Relaxed structures from a DFT study of one Zr atom on free-standing graphene with a divacancy

They can include metastable forms and reference structures, such as a clean host or a free molecule. Learned potentials proposed many of the starting structures, and made any amorphous part.

A slab (C70Zr, net moment 2 μB), relaxed in r2SCAN+rVV10:
71
Lattice="14.7285 0 0 -7.3642 12.7552 0 0 0 14" pbc="T T F"
C 4.294 6.022 6.242
C 3.066 6.731 6.24
C 5.537 3.895 6.304
C 7.994 3.888 6.338
C 4.306 4.611 6.286
C 6.767 4.596 6.293
C 1.838 6.036 6.282
C 6.759 6.012 6.279
C 9.213 6.01 6.346
C 0.602 6.744 6.298
C 5.523 6.718 6.254
C 7.983 6.713 6.321
C 3.054 8.143 6.251
C 5.509 8.121 6.3
C 0.595 8.16 6.287
C 4.276 8.833 6.299
C -0.632 8.868 6.333
C 1.824 8.861 6.274
C 1.819 10.271 6.316
C 0.596 10.985 6.343
C 9.209 0.347 6.404
C 6.752 0.356 6.382
C 4.311 1.785 6.446
C 6.766 1.772 6.363
C 9.224 1.76 6.417
C 5.542 2.485 6.359
C 7.998 2.471 6.365
C 3.085 3.922 6.366
C 10.452 3.888 6.428
C -0.612 4.628 6.442
C 1.852 4.634 6.364
C 9.223 4.593 6.362
C 11.669 4.606 6.429
C -3.07 6.027 6.381
C -0.621 6.043 6.354
C -1.851 6.747 6.36
C 10.432 6.73 6.37
C 7.974 8.129 6.38
C -4.307 8.151 6.406
C -1.861 8.164 6.361
C 6.736 8.812 6.393
C -3.09 8.869 6.417
C 9.191 8.853 6.449
C 4.262 10.241 6.391
C -0.636 10.286 6.359
C -1.861 10.997 6.428
C 3.051 10.972 6.377
C -1.848 12.41 6.431
C 0.61 12.4 6.369
C 3.069 12.387 6.447
C 4.294 0.37 6.505
C 3.1 2.515 6.482
C 10.466 2.461 6.483
C -1.829 3.905 6.502
C 0.626 3.943 6.48
C -3.104 10.296 6.484
C 11.675 0.32 6.598
C 11.685 1.758 6.614
C 6.733 10.208 6.552
C -5.563 10.272 6.6
C 5.472 10.936 6.55
C -4.322 11 6.616
C 1.893 1.822 6.68
C 12.925 2.488 6.661
C 0.63 2.552 6.678
C 7.921 10.915 6.709
C 5.49 12.318 6.707
C -4.31 12.439 6.663
C 1.879 0.439 6.834
C -0.562 1.848 6.831
Zr 7.338 12.714 7.76
